Relaxed structures: F-43m CdS(111)A on R-3m Bi2Te2S(0001)

4 cells of CdS(111)A on 4 of Bi2Te2S(0001), with [1-10] along [1-210]; the film is strained by +2.8% and +2.8% in the plane and −2.6% along its normal. The learned potential PET-MAD placed the film on the substrate, for up to three pairs of terminations. DFT then relaxed up to 6 Å on each side of the interface, with the rest of the substrate held and the rest of the film rigid, and the same atoms of each slab alone.

The interface (24 Bi, 28 Cd, 40 S and 24 Te atoms), relaxed in r2SCAN+rVV10:
116
Lattice="8.5184 0 0 -4.2592 7.3771 0 0 0 64.8" pbc="T T F"
Te 0.006 0.003 6.689
Te 4.265 0.003 6.689
Te -2.124 3.692 6.689
Te 2.136 3.692 6.689
Bi 2.135 1.235 8.461
Bi 6.394 1.235 8.461
Bi 0.005 4.924 8.461
Bi 4.264 4.924 8.461
S 0.005 2.462 10.203
S 4.264 2.462 10.203
S -2.125 6.15 10.203
S 2.134 6.15 10.203
Bi 0 0 11.927
Bi 4.259 0 11.927
Bi -2.13 3.689 11.927
Bi 2.13 3.689 11.927
Te 2.13 1.23 13.704
Te 6.389 1.23 13.704
Te 0 4.918 13.704
Te 4.259 4.918 13.704
Te 0 2.459 16.884
Te 4.259 2.459 16.884
Te -2.13 6.148 16.884
Te 2.13 6.148 16.884
Bi 0 0 18.661
Bi 4.259 0 18.661
Bi -2.13 3.689 18.661
Bi 2.13 3.689 18.661
S 2.13 1.23 20.391
S 6.389 1.23 20.391
S 0 4.918 20.391
S 4.259 4.918 20.391
Bi 0 2.459 22.121
Bi 4.259 2.459 22.121
Bi -2.13 6.148 22.121
Bi 2.13 6.148 22.121
Te 0 0 23.898
Te 4.259 0 23.898
Te -2.13 3.689 23.898
Te 2.13 3.689 23.898
Te 2.13 1.23 27.078
Te 6.389 1.23 27.078
Te 0 4.918 27.078
Te 4.259 4.918 27.078
Bi 0 2.459 28.855
Bi 4.259 2.459 28.855
Bi -2.13 6.148 28.855
Bi 2.13 6.148 28.855
S 4.254 0.002 30.574
S 8.51 0.001 30.59
S 2.122 3.69 30.59
S 6.382 3.688 30.592
Bi 2.086 1.249 32.335
Bi 6.423 1.251 32.336
Bi -0.007 4.869 32.336
Bi 4.252 4.916 32.281
Te 4.247 2.469 34.059
Te -2.149 6.145 34.058
Te 2.124 6.145 34.057
Te -0.01 2.46 34.18
Cd 4.247 2.298 37.225
Cd -2.02 6.197 37.224
Cd 2.004 6.192 37.225
S 1.995 1.28 37.383
S 6.496 1.274 37.384
S -0.01 4.761 37.38
S 4.249 4.896 37.438
Cd 2.094 1.215 39.921
Cd 6.395 1.213 39.922
Cd -0.013 4.863 39.919
Cd 4.246 4.891 40.014
S 2.115 3.662 40.716
S 6.374 3.661 40.716
S -0.017 7.349 40.692
S 4.244 7.351 40.716
Cd 2.117 3.658 43.25
Cd 6.376 3.658 43.25
Cd -0.013 7.347 43.25
Cd 4.246 7.347 43.25
S -0.013 2.429 43.995
S 4.247 2.429 43.995
S -2.142 6.117 43.995
S 2.117 6.117 43.995
Cd -0.013 2.429 46.547
Cd 4.246 2.429 46.547
Cd -2.143 6.117 46.547
Cd 2.117 6.117 46.547
S 2.117 1.199 47.291
S 6.376 1.199 47.291
S -0.013 4.888 47.291
S 4.247 4.888 47.291
Cd 2.117 1.199 49.843
Cd 6.376 1.199 49.843
Cd -0.013 4.888 49.843
Cd 4.246 4.888 49.843
S 2.117 3.658 50.587
S 6.376 3.658 50.587
S -0.013 7.347 50.587
S 4.247 7.347 50.587
Cd 2.117 3.658 53.139
Cd 6.376 3.658 53.139
Cd -0.013 7.347 53.139
Cd 4.246 7.347 53.139
S -0.02 2.424 53.84
S 4.257 2.434 53.785
S 2.113 6.12 53.801
S -2.141 6.117 54.046
Cd 4.25 2.224 56.305
Cd 1.91 6.264 56.314
Cd -0.219 2.267 56.366
Cd -2.15 5.956 56.645
S 4.056 4.844 57.079
S 2.044 1.242 57.217
S 6.278 1.179 57.282
S 0.051 4.802 57.356
Cd 2.1 3.612 58.116

The strained slab of F-43m CdS(111)A alone (28 Cd and 28 S atoms), relaxed in r2SCAN+rVV10:
56
Lattice="8.5184 0 0 -4.2592 7.3771 0 0 0 34.56" pbc="T T F"
Cd 4.239 2.284 6.885
S -0.019 4.766 6.946
Cd -2.018 6.205 6.881
Cd 1.982 6.204 6.884
S 1.993 1.276 6.955
S 6.486 1.277 6.956
S 4.241 4.898 6.984
Cd 2.086 1.215 9.489
Cd 6.39 1.216 9.487
Cd -0.021 4.859 9.479
Cd 4.238 4.891 9.568
S 2.11 3.663 10.28
S 6.365 3.663 10.28
S -0.021 7.347 10.261
S 4.237 7.347 10.281
Cd 2.103 3.656 12.813
Cd 6.363 3.656 12.813
Cd -0.026 7.344 12.813
Cd 4.233 7.344 12.813
S -0.026 2.426 13.558
S 4.233 2.426 13.558
S -2.156 6.114 13.558
S 2.104 6.114 13.558
Cd -0.026 2.426 16.109
Cd 4.233 2.426 16.109
Cd -2.156 6.114 16.109
Cd 2.103 6.114 16.109
S 2.104 1.196 16.854
S 6.363 1.196 16.854
S -0.026 4.885 16.854
S 4.233 4.885 16.854
Cd 2.103 1.196 19.405
Cd 6.363 1.196 19.405
Cd -0.026 4.885 19.405
Cd 4.233 4.885 19.405
S 2.104 3.655 20.15
S 6.363 3.655 20.15
S -0.026 7.344 20.15
S 4.233 7.344 20.15
Cd 2.103 3.656 22.701
Cd 6.363 3.656 22.701
Cd -0.026 7.344 22.701
Cd 4.233 7.344 22.701
S 4.244 2.432 23.348
S -0.033 2.421 23.403
S 2.099 6.118 23.364
S -2.154 6.114 23.609
Cd 4.236 2.221 25.868
Cd -0.233 2.264 25.929
Cd 1.897 6.261 25.877
Cd -2.163 5.954 26.207
S 4.043 4.841 26.642
S 2.031 1.239 26.779
S 6.264 1.176 26.845
S 0.038 4.799 26.919
Cd 2.087 3.609 27.679

The interface (24 Bi, 28 Cd, 40 S and 24 Te atoms), relaxed in r2SCAN+rVV10:
116
Lattice="8.5184 0 0 -4.2592 7.3771 0 0 0 64.8" pbc="T T F"
Te 0.006 0.003 6.75
Te 4.265 0.003 6.75
Te -2.124 3.692 6.75
Te 2.136 3.692 6.75
Bi 2.135 1.235 8.522
Bi 6.394 1.235 8.522
Bi 0.005 4.924 8.522
Bi 4.264 4.924 8.522
S 0.005 2.462 10.265
S 4.264 2.462 10.265
S -2.125 6.15 10.265
S 2.134 6.15 10.265
Bi 0 0 11.989
Bi 4.259 0 11.989
Bi -2.13 3.689 11.989
Bi 2.13 3.689 11.989
Te 2.13 1.23 13.766
Te 6.389 1.23 13.766
Te 0 4.918 13.766
Te 4.259 4.918 13.766
Te 0 2.459 16.945
Te 4.259 2.459 16.945
Te -2.13 6.148 16.945
Te 2.13 6.148 16.945
Bi 0 0 18.723
Bi 4.259 0 18.723
Bi -2.13 3.689 18.723
Bi 2.13 3.689 18.723
S 2.13 1.23 20.453
S 6.389 1.23 20.453
S 0 4.918 20.453
S 4.259 4.918 20.453
Bi 0 2.459 22.183
Bi 4.259 2.459 22.183
Bi -2.13 6.148 22.183
Bi 2.13 6.148 22.183
Te 0 0 23.96
Te 4.259 0 23.96
Te -2.13 3.689 23.96
Te 2.13 3.689 23.96
Te 2.13 1.23 27.139
Te 6.389 1.23 27.139
Te 0 4.918 27.139
Te 4.259 4.918 27.139
Bi 0 2.459 28.916
Bi 4.259 2.459 28.916
Bi -2.13 6.148 28.916
Bi 2.13 6.148 28.916
S -2.137 3.804 30.621
S -4.164 7.321 30.617
S -0.106 7.323 30.623
S 2.12 3.691 30.724
Bi 6.384 1.228 32.288
Bi 2.125 1.198 32.392
Bi -0.029 4.928 32.394
Bi 4.28 4.928 32.391
Te -0.099 2.408 34.096
Te 4.338 2.409 34.094
Te 2.12 6.251 34.095
Te -2.141 6.15 34.262
S 2.128 3.688 36.051
Cd 4.098 2.55 37.367
Cd 0.163 2.551 37.365
Cd 2.131 5.958 37.366
S 6.389 1.227 37.91
Cd -2.126 6.144 37.873
S 2.129 1.163 38.337
S -0.053 4.947 38.344
S 4.316 4.948 38.337
Cd 6.394 1.22 40.541
Cd 2.134 1.21 40.853
Cd -0.005 4.914 40.857
Cd 4.272 4.913 40.853
S 2.132 3.68 41.527
S 6.392 3.68 41.527
S 0.003 7.369 41.527
S 4.262 7.369 41.527
Cd 2.132 3.68 44.079
Cd 6.391 3.68 44.079
Cd 0.003 7.369 44.079
Cd 4.262 7.369 44.079
S 0.003 2.451 44.823
S 4.262 2.451 44.823
S -2.127 6.139 44.823
S 2.133 6.139 44.823
Cd 0.003 2.451 47.375
Cd 4.262 2.451 47.375
Cd -2.127 6.139 47.375
Cd 2.132 6.139 47.375
S 2.133 1.221 48.119
S 6.392 1.221 48.119
S 0.003 4.91 48.119
S 4.262 4.91 48.119
Cd 2.132 1.221 50.671
Cd 6.391 1.221 50.671
Cd 0.003 4.91 50.671
Cd 4.262 4.91 50.671
S 2.132 3.68 51.416
S 6.392 3.68 51.416
S 0.003 7.369 51.416
S 4.262 7.369 51.416
Cd 4.259 7.372 53.937
Cd 4.258 0.012 53.972
Cd 2.148 3.673 53.971
Cd 6.372 3.673 53.972
S 0.002 2.465 54.711
S 4.259 2.452 54.675
S -2.12 6.135 54.71
S 2.119 6.135 54.711
Cd 0 1.952 57.203
Cd 4.262 2.454 57.249
Cd -2.561 6.393 57.204
Cd 2.564 6.387 57.201
S 2.174 1.25 58.114
S 6.346 1.243 58.115
S 4.26 4.863 58.115

The strained slab of F-43m CdS(111)A alone (28 Cd and 28 S atoms), relaxed in r2SCAN+rVV10:
56
Lattice="8.5184 0 0 -4.2592 7.3771 0 0 0 35.84" pbc="T T F"
S 2.136 3.683 6.772
Cd 0.247 2.594 8.215
Cd 4.024 2.594 8.214
Cd 2.135 5.864 8.214
S 6.389 1.225 8.739
Cd -2.122 6.143 9.148
S 2.133 1.19 9.294
S -0.025 4.931 9.297
S 4.296 4.934 9.294
Cd 6.394 1.218 11.386
Cd 2.133 1.221 11.816
Cd 0.005 4.906 11.818
Cd 4.26 4.905 11.815
S 2.131 3.678 12.458
S 6.391 3.678 12.458
S 0.002 7.367 12.458
S 4.261 7.367 12.458
Cd 2.131 3.679 15.01
Cd 6.39 3.679 15.01
Cd 0.002 7.367 15.01
Cd 4.261 7.367 15.01
S 0.002 2.449 15.754
S 4.261 2.449 15.754
S -2.128 6.137 15.754
S 2.131 6.137 15.754
Cd 0.002 2.449 18.306
Cd 4.261 2.449 18.306
Cd -2.128 6.138 18.306
Cd 2.131 6.138 18.306
S 2.131 1.219 19.05
S 6.391 1.219 19.05
S 0.002 4.908 19.05
S 4.261 4.908 19.05
Cd 2.131 1.22 21.602
Cd 6.39 1.22 21.602
Cd 0.002 4.908 21.602
Cd 4.261 4.908 21.602
S 2.131 3.678 22.347
S 6.391 3.678 22.347
S 0.002 7.367 22.347
S 4.261 7.367 22.347
Cd 4.256 0.011 24.903
Cd 2.146 3.671 24.902
Cd 6.371 3.671 24.903
Cd 4.258 7.37 24.869
S 0.001 2.464 25.642
S 4.258 2.45 25.606
S -2.122 6.133 25.641
S 2.118 6.133 25.642
Cd -0.001 1.95 28.135
Cd -2.562 6.391 28.135
Cd 2.563 6.385 28.132
Cd 4.261 2.452 28.18
S 2.173 1.248 29.045
S 6.344 1.241 29.046
S 4.259 4.861 29.046
